Relaxed structures: Si0.125Ge0.875/Si0.6875Ge0.3125 on Si0.75Ge0.25(001)

Each layer is strained to the substrate's lattice, and an alloy is one quasirandom cell.

A superlattice of the two layers (Ge57Si39), relaxed in r2SCAN:
96
Lattice="7.7584 0 0 0 7.7584 0 0 0 33.6482" pbc="T T T"
Si 0.039 0.003 0.713
Ge 3.84 0.022 0.726
Ge 0.007 3.877 0.692
Ge 3.874 3.858 0.693
Si 1.914 0.01 2.128
Ge 5.846 0.003 2.102
Ge 1.942 3.87 2.142
Ge 5.818 3.876 2.129
Ge 1.934 5.849 3.535
Ge 1.958 1.91 3.566
Ge 5.8 1.933 3.572
Ge 5.824 5.824 3.553
Ge 0 1.937 4.994
Si 3.878 1.931 4.978
Ge 0.004 5.822 4.998
Ge 3.875 5.826 4.981
Ge 3.88 0.028 6.401
Ge 7.758 0.005 6.438
Ge 0.002 3.874 6.434
Ge 3.876 3.85 6.396
Ge 1.95 0.009 7.86
Ge 5.808 0.008 7.86
Ge 1.946 3.869 7.866
Ge 5.812 3.87 7.867
Ge 1.964 1.935 9.322
Ge 5.794 1.931 9.326
Ge 1.941 5.823 9.293
Ge 5.818 5.826 9.297
Ge 0.003 1.907 10.749
Si 3.877 1.934 10.73
Ge 3.878 5.822 10.732
Ge 0.002 5.852 10.751
Ge 3.88 3.849 12.134
Si 0.02 0.007 12.182
Ge 3.856 0.028 12.156
Ge 7.757 3.874 12.155
Si 1.921 0.01 13.554
Ge 5.837 0.011 13.573
Ge 1.943 3.871 13.581
Ge 5.814 3.867 13.588
Ge 1.958 1.905 14.998
Ge 5.798 1.938 15.048
Ge 5.821 5.819 15.006
Ge 1.935 5.854 14.968
Si 3.859 1.947 16.432
Ge 0.01 5.823 16.445
Ge 3.866 5.81 16.423
Ge 0.017 1.935 16.455
Si 0.006 0 17.844
Ge 3.872 0.023 17.847
Si 0.036 3.879 17.829
Si 3.838 3.857 17.795
Si 5.85 0.007 19.189
Si 1.945 3.894 19.198
Ge 5.809 3.869 19.158
Si 1.907 7.741 19.215
Ge 1.935 1.937 20.594
Ge 5.823 1.913 20.611
Si 1.916 5.819 20.563
Ge 5.843 5.841 20.576
Si 3.875 1.903 21.988
Si 0.004 1.956 21.994
Si 0.027 5.801 21.962
Ge 3.85 5.859 21.965
Si 0.005 3.884 23.318
Ge 3.877 3.858 23.338
Si 3.873 0.021 23.39
Ge 0.006 7.753 23.367
Ge 1.907 3.877 24.749
Ge 5.854 3.881 24.743
Si 1.961 0.004 24.755
Si 5.798 0 24.751
Si 1.934 1.916 26.117
Si 5.825 1.92 26.121
Si 1.938 5.844 26.113
Si 5.821 5.841 26.116
Si 3.877 5.799 27.447
Si 0.006 1.924 27.467
Si 3.873 1.96 27.453
Si 0.002 5.836 27.462
Si 0.004 0.001 28.829
Si 0.025 3.88 28.785
Si 3.853 3.884 28.813
Ge 3.876 7.754 28.831
Si 5.848 0.004 30.181
Si 1.925 3.9 30.173
Ge 5.832 3.876 30.167
Si 1.911 7.738 30.198
Si 1.902 5.817 31.547
Ge 1.931 1.942 31.567
Ge 5.83 1.908 31.603
Ge 5.86 5.85 31.583
Ge 3.843 5.828 32.933
Si 0.014 1.912 32.99
Si 3.869 1.931 32.957
Si 0.038 5.846 32.98
